Relaxed structures: Im-3m Na(111) on Pnma ZrPtGe(101)

4 cells of Na(111) on 3 of ZrPtGe(101), with [1-21] along [10-1]; the film is strained by +0.8% and −0.7% in the plane and +0.3% along its normal. The learned potential PET-MAD placed the film on the substrate, for up to three pairs of terminations. DFT then relaxed up to 6 Å on each side of the interface, with the rest of the substrate held and the rest of the film rigid, and the same atoms of each slab alone.

The interface (Ge36Na40Pt36Zr36), relaxed in r2SCAN+rVV10:
148
Lattice="0 10.1801 0 -11.9323 0 0 0 0 40.32" pbc="T T F"
Ge -8.955 4.262 7.393
Ge -4.977 4.262 7.393
Ge -1 4.262 7.393
Pt -10.946 9.464 7.703
Pt -6.969 9.464 7.703
Pt -2.991 9.464 7.703
Pt -10.945 5.571 8.027
Pt -6.967 5.571 8.027
Pt -2.99 5.571 8.027
Ge -8.956 0.609 8.248
Ge -4.979 0.609 8.248
Ge -1.002 0.609 8.248
Zr -8.951 7.567 8.205
Zr -4.974 7.567 8.205
Zr -0.996 7.567 8.205
Zr -10.945 2.585 8.413
Zr -6.967 2.585 8.413
Zr -2.99 2.585 8.413
Ge -10.938 6.903 10.109
Ge -6.96 6.903 10.109
Ge -2.983 6.903 10.109
Zr -8.948 4.784 10.192
Zr -4.97 4.784 10.192
Zr -0.993 4.784 10.192
Zr -10.942 9.733 10.322
Zr -6.965 9.733 10.322
Zr -2.987 9.733 10.322
Pt -8.948 1.623 10.67
Pt -4.971 1.623 10.67
Pt -0.993 1.623 10.67
Ge -10.938 3.156 11.184
Ge -6.961 3.156 11.184
Ge -2.983 3.156 11.184
Pt -8.947 7.625 11.41
Pt -4.97 7.625 11.41
Pt -0.992 7.625 11.41
Pt -10.935 5.508 12.257
Pt -6.957 5.508 12.257
Pt -2.98 5.508 12.257
Ge -8.949 9.88 12.444
Ge -4.972 9.88 12.444
Ge -0.994 9.88 12.444
Pt -10.938 1.219 12.87
Pt -6.96 1.219 12.87
Pt -2.983 1.219 12.87
Zr -8.949 3.439 13.281
Zr -4.972 3.439 13.281
Zr -0.994 3.439 13.281
Zr -10.938 8.291 13.555
Zr -6.96 8.291 13.555
Zr -2.983 8.291 13.555
Ge -8.949 6.197 13.666
Ge -4.972 6.197 13.666
Ge -0.994 6.197 13.666
Ge -10.938 2.56 15.011
Ge -6.96 2.56 15.011
Ge -2.983 2.56 15.011
Zr -8.949 0.467 15.122
Zr -4.972 0.467 15.122
Zr -0.994 0.467 15.122
Zr -10.938 5.319 15.396
Zr -6.96 5.319 15.396
Zr -2.983 5.319 15.396
Pt -8.949 7.539 15.807
Pt -4.972 7.539 15.807
Pt -0.994 7.539 15.807
Ge -10.935 9.045 16.226
Ge -6.962 9.049 16.23
Ge -2.986 9.048 16.231
Pt -8.948 3.225 16.449
Pt -4.97 3.228 16.455
Pt -0.995 3.224 16.453
Pt -10.955 1.16 17.254
Pt -6.971 1.177 17.253
Pt -2.989 1.168 17.253
Ge -8.956 5.52 17.508
Ge -4.96 5.527 17.514
Ge -0.982 5.525 17.515
Pt -10.935 7.03 17.919
Pt -6.962 7.015 17.902
Pt -2.966 7.015 17.9
Zr -8.952 9.218 18.328
Zr -4.985 9.229 18.326
Zr -0.985 9.203 18.319
Ge -8.97 1.782 18.645
Zr -10.952 3.89 18.621
Zr -6.951 3.91 18.621
Zr -2.956 3.897 18.628
Ge -4.986 1.784 18.657
Ge -1.011 1.778 18.671
Ge -6.943 8.313 20.13
Ge -3.054 8.285 20.115
Zr -8.913 6.271 20.18
Zr -4.981 6.294 20.192
Zr -0.99 6.269 20.199
Ge -10.912 8.242 20.191
Zr -10.964 0.897 20.42
Zr -7.008 0.949 20.438
Zr -3.035 0.899 20.41
Pt -8.889 3.329 20.56
Pt -4.945 3.348 20.563
Pt -0.961 3.238 20.677
Pt -1.009 9.417 21.233
Pt -8.966 9.464 21.346
Ge -10.914 4.62 21.385
Ge -2.939 4.622 21.42
Ge -6.929 4.631 21.496
Pt -5.027 9.568 21.463
Na -6.939 7.491 22.873
Na -2.717 7.71 22.874
Na -5.032 2.056 23.028
Na -9.717 2.41 23.064
Na -10.542 6.983 23.076
Na -1.6 1.421 23.282
Na -7.58 0.227 23.744
Na -0.988 4.602 23.723
Na -4.694 5.187 23.68
Na -11.06 9.737 23.759
Na -7.934 4.582 24.513
Na -4.56 9.482 24.653
Na -1.557 7.796 26.068
Na -10.904 2.681 26.195
Na -8.038 7.948 26.156
Na -4.7 2.85 26.279
Na -1.869 1.041 27.144
Na -10.738 6.081 27.128
Na -4.866 6.375 27.098
Na -7.766 1.258 27.151
Na -7.804 4.566 28.323
Na -1.838 4.566 28.323
Na -10.787 9.656 28.323
Na -4.821 9.656 28.323
Na -10.787 2.878 29.571
Na -4.821 2.878 29.571
Na -7.804 7.968 29.571
Na -1.838 7.968 29.571
Na -7.803 1.19 30.873
Na -1.836 1.19 30.873
Na -10.786 6.28 30.873
Na -4.819 6.28 30.873
Na -7.802 4.595 31.859
Na -1.835 4.595 31.859
Na -10.785 9.685 31.859
Na -4.819 9.685 31.859
Na -10.777 2.914 33.044
Na -4.811 2.914 33.044
Na -7.794 8.004 33.044
Na -1.827 8.004 33.044

The strained slab of Im-3m Na(111) alone (Na40), relaxed in r2SCAN+rVV10:
40
Lattice="0 10.1801 0 -11.9323 0 0 0 0 24" pbc="T T F"
Na -10.805 2.792 6.73
Na -4.847 2.804 6.735
Na -7.838 7.893 6.721
Na -1.852 7.874 6.732
Na -7.822 1.121 8.012
Na -1.86 1.116 7.998
Na -10.807 6.203 8.014
Na -4.846 6.218 8.005
Na -7.82 4.522 8.902
Na -1.857 4.514 8.896
Na -10.804 9.607 8.896
Na -4.839 9.612 8.896
Na -10.804 2.835 10.236
Na -4.842 2.832 10.236
Na -7.824 7.924 10.237
Na -1.859 7.92 10.237
Na -7.824 1.148 11.534
Na -1.858 1.146 11.529
Na -10.805 6.238 11.53
Na -4.839 6.236 11.53
Na -7.82 4.553 12.558
Na -1.854 4.553 12.558
Na -10.803 9.643 12.558
Na -4.837 9.643 12.558
Na -10.803 2.864 13.806
Na -4.837 2.864 13.806
Na -7.82 7.954 13.806
Na -1.854 7.954 13.806
Na -7.818 1.176 15.108
Na -1.852 1.176 15.108
Na -10.801 6.266 15.108
Na -4.835 6.266 15.108
Na -7.817 4.581 16.094
Na -1.851 4.581 16.094
Na -10.8 9.671 16.094
Na -4.834 9.671 16.094
Na -10.793 2.9 17.279
Na -4.826 2.9 17.279
Na -7.809 7.99 17.279
Na -1.843 7.99 17.279

The interface (Ge36Na40Pt36Zr36), relaxed in r2SCAN+rVV10:
148
Lattice="0 10.1801 0 -11.9323 0 0 0 0 40.32" pbc="T T F"
Ge -10.936 1.181 7.341
Ge -6.958 1.181 7.341
Ge -2.981 1.181 7.341
Zr -8.951 9.307 7.71
Zr -4.973 9.307 7.71
Zr -0.996 9.307 7.71
Zr -10.941 3.979 7.929
Zr -6.963 3.979 7.929
Zr -2.986 3.979 7.929
Pt -8.952 5.95 8.312
Pt -4.975 5.95 8.312
Pt -0.997 5.95 8.312
Ge -10.939 7.454 8.261
Ge -6.962 7.454 8.261
Ge -2.984 7.454 8.261
Pt -8.947 1.738 8.86
Pt -4.97 1.738 8.86
Pt -0.992 1.738 8.86
Pt -10.935 9.88 9.659
Pt -6.957 9.88 9.659
Pt -2.98 9.88 9.659
Ge -8.95 4.033 9.932
Ge -4.972 4.033 9.932
Ge -0.995 4.033 9.932
Pt -10.936 5.609 10.35
Pt -6.959 5.609 10.35
Pt -2.982 5.609 10.35
Zr -8.952 7.771 10.65
Zr -4.975 7.771 10.65
Zr -0.997 7.771 10.65
Zr -10.939 2.451 10.986
Zr -6.961 2.451 10.986
Zr -2.984 2.451 10.986
Ge -8.949 0.36 11.095
Ge -4.971 0.36 11.095
Ge -0.994 0.36 11.095
Ge -10.938 6.939 12.448
Ge -6.96 6.939 12.448
Ge -2.983 6.939 12.448
Zr -8.949 4.846 12.559
Zr -4.972 4.846 12.559
Zr -0.994 4.846 12.559
Zr -10.938 9.698 12.833
Zr -6.96 9.698 12.833
Zr -2.983 9.698 12.833
Pt -8.949 1.738 13.245
Pt -4.972 1.738 13.245
Pt -0.994 1.738 13.245
Ge -10.938 3.256 13.67
Ge -6.96 3.256 13.67
Ge -2.983 3.256 13.67
Pt -8.949 7.573 13.892
Pt -4.972 7.573 13.892
Pt -0.994 7.573 13.892
Pt -10.938 5.564 14.7
Pt -6.96 5.564 14.7
Pt -2.983 5.564 14.7
Ge -8.949 9.88 14.921
Ge -4.972 9.88 14.921
Ge -0.994 9.88 14.921
Pt -10.938 1.219 15.347
Pt -6.96 1.219 15.347
Pt -2.983 1.219 15.347
Zr -8.949 3.439 15.759
Zr -4.972 3.439 15.759
Zr -0.994 3.439 15.759
Zr -10.938 8.291 16.033
Zr -6.96 8.291 16.033
Zr -2.983 8.291 16.033
Ge -8.949 6.197 16.144
Ge -4.972 6.197 16.144
Ge -0.994 6.197 16.144
Ge -10.933 2.584 17.486
Ge -6.961 2.584 17.499
Ge -2.988 2.584 17.487
Zr -8.955 0.508 17.592
Zr -4.967 0.507 17.592
Zr -0.995 0.492 17.593
Zr -10.909 5.356 17.938
Zr -6.961 5.354 17.938
Zr -3.013 5.356 17.937
Pt -8.96 7.551 18.245
Pt -4.962 7.551 18.244
Pt -0.994 7.547 18.253
Ge -6.962 9.131 18.644
Ge -10.937 9.115 18.678
Ge -2.983 9.115 18.678
Pt -8.956 3.249 18.939
Pt -4.967 3.248 18.938
Pt -0.994 3.211 18.898
Pt -10.942 1.211 19.764
Pt -6.961 1.206 19.778
Pt -2.983 1.21 19.764
Ge -0.995 5.586 20.066
Ge -8.954 5.643 20.305
Ge -4.967 5.644 20.304
Pt -6.961 7.174 20.266
Pt -10.937 7.207 20.392
Pt -2.984 7.207 20.39
Zr -8.92 9.168 20.648
Zr -5.003 9.167 20.646
Zr -0.994 9.149 20.674
Zr -6.96 3.829 20.916
Zr -10.957 3.862 20.937
Zr -2.967 3.861 20.934
Ge -8.967 1.797 21.302
Ge -4.957 1.794 21.304
Ge -0.997 1.774 21.289
Na -1.001 6.38 22.75
Na -6.987 6.406 22.944
Na -10.896 0.481 22.995
Na -3.032 0.459 22.992
Na -6.967 0.956 23.193
Na -10.028 7.087 23.248
Na -3.92 7.052 23.231
Na -1.013 3.046 23.976
Na -9.212 3.595 24.096
Na -4.725 3.582 24.08
Na -6.899 8.722 25.143
Na -0.99 8.935 25.115
Na -9.815 0.398 26.212
Na -4.042 0.439 26.232
Na -6.939 5.337 26.248
Na -0.958 5.449 26.216
Na -3.953 7.093 27.144
Na -9.908 7.091 27.153
Na -6.941 2.001 27.292
Na -0.954 1.94 27.372
Na -9.913 3.654 28.481
Na -3.947 3.654 28.481
Na -6.93 8.744 28.481
Na -0.964 8.744 28.481
Na -9.913 0.252 29.729
Na -3.947 0.252 29.729
Na -6.93 5.342 29.729
Na -0.964 5.342 29.729
Na -6.928 1.94 31.031
Na -0.962 1.94 31.031
Na -9.912 7.03 31.031
Na -3.945 7.03 31.031
Na -9.911 3.626 32.017
Na -3.945 3.626 32.017
Na -6.928 8.716 32.017
Na -0.961 8.716 32.017
Na -9.903 0.217 33.202
Na -3.937 0.217 33.202
Na -6.92 5.307 33.202
Na -0.953 5.307 33.202

The interface (Ge36Na40Pt36Zr36), relaxed in r2SCAN+rVV10:
148
Lattice="0 10.1801 0 -11.9323 0 0 0 0 40.32" pbc="T T F"
Pt -8.949 1.915 7.176
Pt -4.972 1.915 7.176
Pt -0.994 1.915 7.176
Ge -8.958 4.351 7.65
Ge -4.981 4.351 7.65
Ge -1.003 4.351 7.65
Pt -10.95 9.597 7.938
Pt -6.973 9.597 7.938
Pt -2.995 9.597 7.938
Pt -10.948 5.531 8.442
Pt -6.971 5.531 8.442
Pt -2.993 5.531 8.442
Zr -8.949 7.68 8.64
Zr -4.972 7.68 8.64
Zr -0.994 7.68 8.64
Zr -10.941 2.593 8.845
Zr -6.964 2.593 8.845
Zr -2.986 2.593 8.845
Ge -8.961 0.338 9.027
Ge -4.984 0.338 9.027
Ge -1.006 0.338 9.027
Ge -10.936 6.931 10.47
Ge -6.959 6.931 10.47
Ge -2.982 6.931 10.47
Zr -8.947 4.834 10.578
Zr -4.97 4.834 10.578
Zr -0.993 4.834 10.578
Zr -10.943 9.683 10.802
Zr -6.966 9.683 10.802
Zr -2.989 9.683 10.802
Pt -8.946 1.718 11.125
Pt -4.969 1.718 11.125
Pt -0.991 1.718 11.125
Ge -10.937 3.208 11.625
Ge -6.959 3.208 11.625
Ge -2.982 3.208 11.625
Pt -8.947 7.588 11.866
Pt -4.969 7.588 11.866
Pt -0.992 7.588 11.866
Pt -10.938 5.564 12.656
Pt -6.96 5.564 12.656
Pt -2.983 5.564 12.656
Ge -8.949 9.88 12.877
Ge -4.972 9.88 12.877
Ge -0.994 9.88 12.877
Pt -10.938 1.219 13.303
Pt -6.96 1.219 13.303
Pt -2.983 1.219 13.303
Zr -8.949 3.439 13.715
Zr -4.972 3.439 13.715
Zr -0.994 3.439 13.715
Zr -10.938 8.291 13.989
Zr -6.96 8.291 13.989
Zr -2.983 8.291 13.989
Ge -8.949 6.197 14.1
Ge -4.972 6.197 14.1
Ge -0.994 6.197 14.1
Ge -10.938 2.56 15.444
Ge -6.96 2.56 15.444
Ge -2.983 2.56 15.444
Zr -8.949 0.467 15.555
Zr -4.972 0.467 15.555
Zr -0.994 0.467 15.555
Zr -10.938 5.319 15.829
Zr -6.96 5.319 15.829
Zr -2.983 5.319 15.829
Pt -0.995 7.55 16.24
Pt -8.949 7.553 16.234
Pt -4.97 7.551 16.239
Ge -10.939 9.05 16.672
Ge -6.959 9.049 16.672
Ge -2.982 9.047 16.68
Pt -8.95 3.213 16.886
Pt -4.974 3.22 16.894
Pt -0.993 3.22 16.892
Pt -10.941 1.173 17.67
Pt -6.956 1.172 17.671
Pt -2.986 1.171 17.671
Ge -8.949 5.518 17.904
Ge -4.973 5.53 17.924
Ge -0.996 5.529 17.924
Pt -10.933 7.031 18.343
Pt -6.966 7.029 18.341
Pt -2.983 7.038 18.368
Zr -8.95 9.179 18.788
Zr -4.973 9.163 18.806
Zr -0.989 9.161 18.809
Zr -10.935 3.909 19.034
Zr -6.966 3.908 19.038
Zr -2.987 3.905 19.021
Ge -0.993 1.749 19.066
Ge -8.95 1.784 19.06
Ge -4.976 1.755 19.077
Zr -8.957 6.197 20.556
Zr -4.999 6.239 20.589
Zr -0.952 6.241 20.589
Ge -10.902 8.36 20.599
Ge -6.988 8.354 20.587
Ge -2.978 8.364 20.64
Zr -6.996 1.136 20.817
Zr -2.982 1.127 20.808
Zr -10.91 1.165 20.825
Pt -4.957 3.137 21.142
Pt -1.032 3.14 21.119
Pt -8.941 3.067 21.245
Ge -2.979 4.662 21.731
Ge -10.961 4.551 21.787
Ge -6.942 4.591 21.777
Na -5.101 9.27 22.653
Na -0.84 9.283 22.656
Na -8.907 8.603 22.9
Na -2.967 6.965 23.575
Na -3.301 2.723 23.685
Na -6.296 2.486 23.815
Na -8.957 4.861 23.797
Na -0.185 2.624 23.863
Na -9.195 1.403 23.963
Na -11.867 6.009 24.427
Na -5.934 5.871 24.458
Na -2.913 0.074 25.241
Na -11.522 9.336 26.046
Na -6.332 9.385 25.993
Na -2.845 4.396 26.399
Na -8.897 3.76 26.67
Na -8.893 7.3 27.157
Na -0.085 2.44 27.443
Na -5.717 2.491 27.385
Na -2.957 7.614 27.408
Na -8.891 0.779 28.526
Na -2.925 0.779 28.526
Na -11.874 5.869 28.526
Na -5.908 5.869 28.526
Na -8.891 4.181 29.775
Na -2.925 4.181 29.775
Na -11.874 9.271 29.775
Na -5.908 9.271 29.775
Na -11.872 2.493 31.076
Na -5.906 2.493 31.076
Na -8.889 7.583 31.076
Na -2.923 7.583 31.076
Na -8.889 0.808 32.062
Na -2.922 0.808 32.062
Na -11.872 5.898 32.062
Na -5.905 5.898 32.062
Na -8.88 4.217 33.248
Na -2.914 4.217 33.248
Na -11.864 9.307 33.248
Na -5.897 9.307 33.248
